Relaxed structures: P63/m Si3N4(11-20) on I-42d ZnSnAs2(101)

2 cells of Si3N4(11-20) on 2 of ZnSnAs2(101), with [0001] along [010]; the film is strained by +0.8% and −0.5% in the plane and +0.1% along its normal. The learned potential PET-MAD placed the film on the substrate, for up to three pairs of terminations. DFT then relaxed up to 6 Å on each side of the interface, with the rest of the substrate held and the rest of the film rigid, and the same atoms of each slab alone.

The strained slab of P63/m Si3N4(11-20) alone (80 N and 60 Si atoms), relaxed in r2SCAN+rVV10:
140
Lattice="5.8506 0 0 0 13.0893 0 0 0 33.6" pbc="T T F"
Si 5.641 3.102 6.665
N 4.066 1.96 6.915
N 1.139 1.905 7.289
Si 2.613 2.681 7.358
Si 4.077 0.384 7.461
N 5.497 12.744 7.847
N 2.641 12.753 7.857
Si 1.132 0.433 8.113
N 5.525 4.036 8.136
N 2.623 4.101 8.146
Si 1.102 4.578 8.986
Si 4.12 4.6 8.982
N 1.138 6.225 9.201
N 4.087 6.246 9.199
N 2.574 10.302 9.218
N 5.564 10.299 9.217
Si 2.673 11.915 9.46
Si 5.46 11.91 9.461
N 1.139 12.845 9.923
N 4.069 12.642 10.207
N 1.147 3.659 10.489
N 4.069 3.677 10.489
Si 2.603 9.386 10.645
Si 5.538 9.385 10.645
Si 1.145 6.787 10.796
Si 4.072 6.795 10.797
N 1.145 8.493 10.817
N 4.069 8.504 10.809
Si 2.612 3.295 11.356
Si 5.529 3.286 11.353
N 2.613 1.546 11.517
N 5.524 1.543 11.522
Si 4.069 0.602 11.612
Si 1.143 0.654 11.586
N 2.609 6.294 11.613
N 5.533 6.298 11.617
N 2.604 10.524 11.985
N 5.536 10.524 11.985
Si 1.145 10.949 12.789
Si 4.07 10.955 12.788
N 1.146 12.679 12.941
N 2.609 3.919 12.968
N 5.535 3.918 12.965
N 4.069 12.673 12.989
Si 2.608 5.643 13.193
Si 5.533 5.643 13.193
N 1.145 6.138 13.995
N 4.07 6.138 13.995
N 1.149 1.955 14.382
N 4.075 1.955 14.382
Si 2.611 2.892 14.357
Si 5.537 2.892 14.357
N 1.146 10.229 14.352
N 4.071 10.229 14.352
Si 1.147 0.235 14.575
Si 4.072 0.235 14.575
Si 2.609 9.798 15.189
Si 5.534 9.798 15.189
Si 1.144 7.14 15.409
Si 4.069 7.14 15.409
N 2.607 8.078 15.386
N 5.532 8.078 15.386
N 2.61 12.887 15.409
N 5.535 12.887 15.409
N 2.609 3.901 15.765
N 5.534 3.901 15.765
Si 1.146 4.391 16.57
Si 4.071 4.391 16.57
N 1.145 6.101 16.788
N 4.071 6.101 16.788
N 2.609 10.476 16.779
N 5.535 10.476 16.779
Si 2.608 12.188 16.994
Si 5.533 12.188 16.994
N 1.145 12.683 17.797
N 4.07 12.683 17.797
N 1.146 3.684 18.154
N 4.071 3.684 18.154
N 1.149 8.5 18.183
N 4.075 8.5 18.183
Si 2.611 9.436 18.158
Si 5.537 9.436 18.158
Si 1.147 6.78 18.376
Si 4.072 6.78 18.376
Si 2.609 3.253 18.99
Si 5.534 3.253 18.99
Si 1.144 0.595 19.21
Si 4.069 0.595 19.21
N 2.607 1.533 19.187
N 5.532 1.533 19.187
N 2.61 6.343 19.21
N 5.535 6.343 19.21
N 2.609 10.445 19.566
N 5.534 10.445 19.566
Si 1.146 10.935 20.372
Si 4.071 10.935 20.372
N 2.609 3.932 20.58
N 5.535 3.932 20.58
N 1.145 12.646 20.589
N 4.071 12.646 20.589
Si 2.61 5.654 20.797
Si 5.535 5.654 20.797
N 1.147 6.118 21.581
N 4.072 6.118 21.581
Si 2.609 2.873 21.933
Si 5.534 2.873 21.933
N 1.146 10.224 21.933
N 4.071 10.224 21.933
N 1.146 1.952 21.951
N 4.072 1.952 21.951
Si 1.144 0.235 22.182
Si 4.07 0.235 22.182
Si 2.609 9.777 22.798
Si 5.534 9.777 22.798
N 2.61 8.06 22.922
N 5.535 8.06 22.922
Si 1.147 7.142 23.034
Si 4.073 7.142 23.034
N 2.607 12.959 23.035
N 5.533 12.959 23.035
N 2.607 3.82 23.4
N 5.532 3.82 23.4
Si 1.144 4.513 24.072
Si 4.069 4.513 24.072
N 2.603 10.45 24.348
N 5.528 10.45 24.348
N 1.148 6.121 24.387
N 4.073 6.121 24.387
Si 2.606 12.093 24.565
Si 5.532 12.093 24.565
N 1.143 12.657 25.395
N 4.068 12.657 25.395
N 1.144 3.579 25.689
N 4.069 3.579 25.689
Si 2.607 2.866 26.06
Si 5.532 2.866 26.06
Si 1.142 0.353 26.902
Si 4.067 0.353 26.902
N 2.605 1.432 26.895
N 5.531 1.432 26.895

The interface (40 As, 80 N, 60 Si, 20 Sn and 20 Zn atoms), relaxed in r2SCAN+rVV10:
220
Lattice="5.8506 0 0 0 13.0893 0 0 0 60.48" pbc="T T F"
As 1.704 2.165 7.144
Zn 0.044 0.653 7.698
Zn 0.465 3.813 8.422
As 1.624 5.968 8.426
As 4.279 12.252 8.509
Sn 2.922 1.294 9.284
Sn 0.326 7.775 9.734
As 1.692 9.927 9.742
As 4.544 3.259 9.989
Sn 2.955 5.232 10.579
Sn 5.843 11.761 10.582
As 1.464 0.705 11.403
As 4.315 7.309 11.443
Zn 0.029 2.613 11.933
Zn 2.841 9.264 11.857
As 1.333 4.598 12.562
As 4.239 11.142 12.569
Zn 2.925 0.01 13.217
Zn 0 6.555 13.217
As 4.388 1.912 13.748
As 1.463 8.457 13.748
Sn 2.925 3.936 14.525
Sn 0 10.481 14.525
As 4.526 5.899 15.179
As 1.6 12.444 15.179
Sn 0 1.318 15.833
Sn 2.925 7.862 15.833
As 1.463 3.342 16.611
As 4.388 9.887 16.611
Zn 0 5.244 17.142
Zn 2.925 11.789 17.142
As 4.25 0.662 17.796
As 1.325 7.207 17.796
Zn 2.925 2.625 18.45
Zn 0 9.17 18.45
As 4.388 4.527 18.981
As 1.463 11.072 18.981
Sn 0 0.007 19.759
Sn 2.925 6.551 19.759
As 1.6 1.97 20.413
As 4.526 8.515 20.413
Sn 0 3.933 21.067
Sn 2.925 10.478 21.067
As 1.463 5.957 21.844
As 4.388 12.502 21.844
Zn 2.925 1.314 22.376
Zn 0 7.859 22.376
As 4.25 3.277 23.03
As 1.325 9.822 23.03
Zn 2.925 5.24 23.684
Zn 0 11.785 23.684
As 1.463 0.597 24.215
As 4.388 7.142 24.215
Sn 0 2.622 24.992
Sn 2.925 9.167 24.992
As 1.6 4.585 25.647
As 4.526 11.13 25.647
Sn 2.925 0.003 26.301
Sn 0 6.548 26.301
As 4.388 2.028 27.078
As 1.463 8.573 27.078
Zn 2.925 3.929 27.609
Zn 0 10.474 27.609
As 1.325 12.443 28.222
As 4.273 5.87 28.371
Zn 5.835 1.296 28.824
Zn 2.898 7.829 28.985
As 1.326 3.258 29.333
As 4.403 9.73 29.509
Sn 3.062 11.905 30.078
Sn 0.009 5.253 30.449
As 4.745 0.608 30.879
Sn 3.158 2.558 30.939
As 1.556 7.342 31.051
Sn 5.708 9.361 31.812
As 1.744 11.127 32.195
As 4.179 4.355 32.462
Zn 2.589 6.338 32.961
N 1.294 12.618 33.275
N 4.16 12.509 33.362
Zn 3.255 10.095 33.759
Si 5.602 13.006 34.038
Si 2.784 13.068 34.119
N 5.668 1.706 34.321
N 2.739 1.764 34.298
As 5.283 8.898 34.301
Si 4.231 2.72 34.399
N 5.601 5.906 34.71
N 2.67 5.992 34.797
Si 1.269 2.278 35.054
Si 1.174 5.544 35.487
Si 4.177 5.546 35.501
N 5.651 12.412 35.692
N 1.247 3.779 35.798
N 4.154 3.758 35.756
N 2.673 12.504 35.766
Si 5.589 10.687 35.94
Si 2.674 10.758 35.919
N 1.211 10.292 36.795
N 1.234 1.46 36.857
N 4.132 10.35 36.853
Si 5.603 0.389 37.031
Si 2.724 0.439 37.094
N 4.177 1.379 37.107
N 1.211 6.159 37.166
N 4.14 6.168 37.162
Si 4.16 3.105 37.337
Si 1.229 3.214 37.403
Si 2.677 6.638 37.96
Si 5.601 6.638 37.965
N 2.703 3.502 38.235
N 5.609 3.517 38.232
N 2.68 8.36 38.205
N 5.601 8.362 38.2
Si 1.217 9.298 38.198
Si 4.139 9.308 38.215
N 5.635 12.615 38.538
N 2.675 12.633 38.569
Si 4.156 12.093 39.345
Si 1.226 12.073 39.355
N 2.682 5.979 39.579
N 5.607 5.98 39.582
N 1.225 10.364 39.578
N 4.147 10.38 39.587
Si 2.685 4.278 39.788
Si 5.61 4.278 39.788
N 1.222 3.783 40.59
N 4.147 3.783 40.59
N 1.223 12.781 40.947
N 4.148 12.781 40.947
Si 2.688 7.029 40.952
Si 5.614 7.029 40.952
N 1.226 7.966 40.977
N 4.152 7.966 40.977
Si 1.223 9.686 41.17
Si 4.149 9.686 41.17
Si 2.686 0.123 41.784
Si 5.611 0.123 41.784
N 2.684 1.843 41.981
N 5.609 1.843 41.981
Si 1.221 2.781 42.004
Si 4.146 2.781 42.004
N 2.687 10.123 42.004
N 5.612 10.123 42.004
N 2.686 6.021 42.36
N 5.611 6.021 42.36
Si 1.223 5.53 43.165
Si 4.148 5.53 43.165
N 1.222 3.82 43.383
N 4.148 3.82 43.383
N 2.686 12.534 43.374
N 5.612 12.534 43.374
Si 2.685 10.823 43.589
Si 5.61 10.823 43.589
N 1.222 10.327 44.392
N 4.147 10.327 44.392
N 1.223 6.237 44.749
N 4.148 6.237 44.749
Si 2.688 0.485 44.753
Si 5.614 0.485 44.753
N 1.226 1.421 44.778
N 4.152 1.421 44.778
Si 1.223 3.142 44.971
Si 4.149 3.142 44.971
Si 2.686 6.668 45.585
Si 5.611 6.668 45.585
N 2.687 3.579 45.805
N 5.612 3.579 45.805
N 2.684 8.388 45.782
N 5.609 8.388 45.782
Si 1.221 9.326 45.805
Si 4.146 9.326 45.805
N 2.686 12.565 46.161
N 5.611 12.565 46.161
Si 1.223 12.075 46.966
Si 4.148 12.075 46.966
N 2.686 5.99 47.175
N 5.612 5.99 47.175
N 1.222 10.365 47.184
N 4.148 10.365 47.184
Si 2.685 4.308 47.374
Si 5.611 4.308 47.374
N 1.222 3.896 48.331
N 4.148 3.896 48.331
Si 2.687 7.114 48.511
Si 5.612 7.114 48.511
N 1.224 7.997 48.583
N 4.15 7.997 48.583
N 1.222 12.702 48.559
N 4.148 12.702 48.559
Si 1.223 9.755 48.815
Si 4.148 9.755 48.815
Si 2.686 13.02 49.405
Si 5.611 13.02 49.405
N 2.685 1.705 49.534
N 5.61 1.705 49.534
Si 1.222 2.604 49.64
Si 4.148 2.604 49.64
N 2.686 10.172 49.602
N 5.611 10.172 49.602
N 2.686 5.966 49.86
N 5.612 5.966 49.86
Si 1.224 5.096 50.067
Si 4.149 5.096 50.067
N 1.219 3.695 50.928
N 4.144 3.695 50.928
N 2.682 12.497 51.012
N 5.607 12.497 51.012
Si 2.683 10.662 51.363
Si 5.608 10.662 51.363
N 1.22 10.327 52.018
N 4.145 10.327 52.018
Si 2.683 0.687 52.056
Si 5.609 0.687 52.056
N 1.22 1.413 52.475
N 4.146 1.413 52.475
Si 1.218 3.338 52.769
Si 4.144 3.338 52.769
N 2.682 3.717 53.342
N 5.607 3.717 53.342

The strained slab of P63/m Si3N4(11-20) alone (80 N and 60 Si atoms), relaxed in r2SCAN+rVV10:
140
Lattice="5.8506 0 0 0 13.0893 0 0 0 33.6" pbc="T T F"
N 1.216 12.657 6.808
N 4.141 12.657 6.808
Si 2.679 13.055 7.368
Si 5.604 13.055 7.368
N 2.679 1.855 7.686
N 5.604 1.855 7.686
Si 1.216 2.581 8.123
Si 4.141 2.581 8.123
N 2.679 6.093 8.172
N 5.604 6.093 8.172
Si 1.216 5.732 8.795
Si 4.142 5.732 8.796
N 1.216 3.869 9.15
N 4.141 3.869 9.149
N 2.679 12.653 9.223
N 5.604 12.653 9.223
Si 2.679 11.245 10.059
Si 5.604 11.244 10.059
N 1.216 10.384 10.306
N 4.142 10.384 10.306
Si 2.679 0.662 10.505
Si 5.604 0.662 10.505
N 1.216 1.567 10.602
N 4.141 1.567 10.602
N 1.216 6.171 10.599
N 4.142 6.171 10.6
Si 1.216 3.353 10.751
Si 4.141 3.354 10.751
Si 2.679 6.596 11.364
Si 5.604 6.596 11.364
N 2.678 3.651 11.622
N 5.604 3.651 11.622
N 2.679 8.36 11.611
N 5.604 8.359 11.611
Si 1.216 9.239 11.656
Si 4.142 9.239 11.656
N 2.678 12.469 11.841
N 5.604 12.469 11.841
Si 1.216 12.055 12.788
Si 4.141 12.055 12.788
N 2.68 6.003 13.016
N 5.605 6.003 13.016
N 1.216 10.365 12.998
N 4.141 10.366 12.998
Si 2.678 4.297 13.204
Si 5.603 4.297 13.204
N 1.215 3.802 14.007
N 4.14 3.802 14.007
Si 2.682 7.048 14.368
Si 5.607 7.048 14.368
N 1.219 7.985 14.393
N 4.145 7.985 14.393
N 1.216 12.8 14.364
N 4.141 12.8 14.364
Si 1.217 9.705 14.586
Si 4.142 9.705 14.586
Si 2.679 0.142 15.2
Si 5.604 0.142 15.2
N 2.677 1.862 15.398
N 5.602 1.862 15.398
Si 1.214 2.8 15.42
Si 4.14 2.8 15.42
N 2.68 10.142 15.421
N 5.605 10.142 15.421
N 2.679 6.04 15.777
N 5.604 6.04 15.777
Si 1.216 5.549 16.582
Si 4.141 5.549 16.582
N 1.216 3.839 16.799
N 4.141 3.839 16.799
N 2.679 12.553 16.79
N 5.605 12.553 16.79
Si 2.678 10.842 17.006
Si 5.603 10.842 17.006
N 1.215 10.346 17.808
N 4.14 10.346 17.808
Si 2.682 0.504 18.169
Si 5.607 0.504 18.169
N 1.219 1.44 18.195
N 4.145 1.44 18.195
N 1.216 6.256 18.165
N 4.141 6.256 18.165
Si 1.217 3.16 18.388
Si 4.142 3.16 18.388
Si 2.679 6.687 19.002
Si 5.604 6.687 19.002
N 2.68 3.597 19.222
N 5.605 3.597 19.222
N 2.677 8.407 19.199
N 5.602 8.407 19.199
Si 1.214 9.345 19.222
Si 4.14 9.345 19.222
N 2.679 12.584 19.578
N 5.604 12.584 19.578
Si 1.216 12.094 20.383
Si 4.141 12.094 20.383
N 2.679 6.008 20.591
N 5.605 6.008 20.591
N 1.216 10.383 20.601
N 4.141 10.383 20.601
Si 2.679 4.327 20.791
Si 5.604 4.327 20.791
N 1.216 3.915 21.748
N 4.141 3.915 21.748
Si 2.68 7.132 21.927
Si 5.605 7.132 21.927
N 1.218 8.016 21.999
N 4.143 8.016 21.999
N 1.216 12.721 21.976
N 4.141 12.721 21.976
Si 1.216 9.773 22.231
Si 4.141 9.773 22.231
Si 2.679 13.039 22.822
Si 5.604 13.039 22.822
N 2.678 1.724 22.951
N 5.604 1.724 22.951
N 2.679 10.191 23.018
N 5.604 10.191 23.018
Si 1.216 2.623 23.057
Si 4.141 2.623 23.057
N 2.679 5.985 23.276
N 5.605 5.985 23.276
Si 1.217 5.115 23.483
Si 4.142 5.115 23.483
N 1.212 3.714 24.345
N 4.138 3.714 24.345
N 2.675 12.516 24.428
N 5.6 12.516 24.428
Si 2.676 10.681 24.78
Si 5.601 10.681 24.78
N 1.213 10.346 25.434
N 4.138 10.346 25.434
Si 2.676 0.706 25.472
Si 5.602 0.706 25.472
N 1.214 1.432 25.892
N 4.139 1.432 25.892
Si 1.211 3.357 26.186
Si 4.137 3.357 26.186
N 2.675 3.736 26.759
N 5.6 3.736 26.759
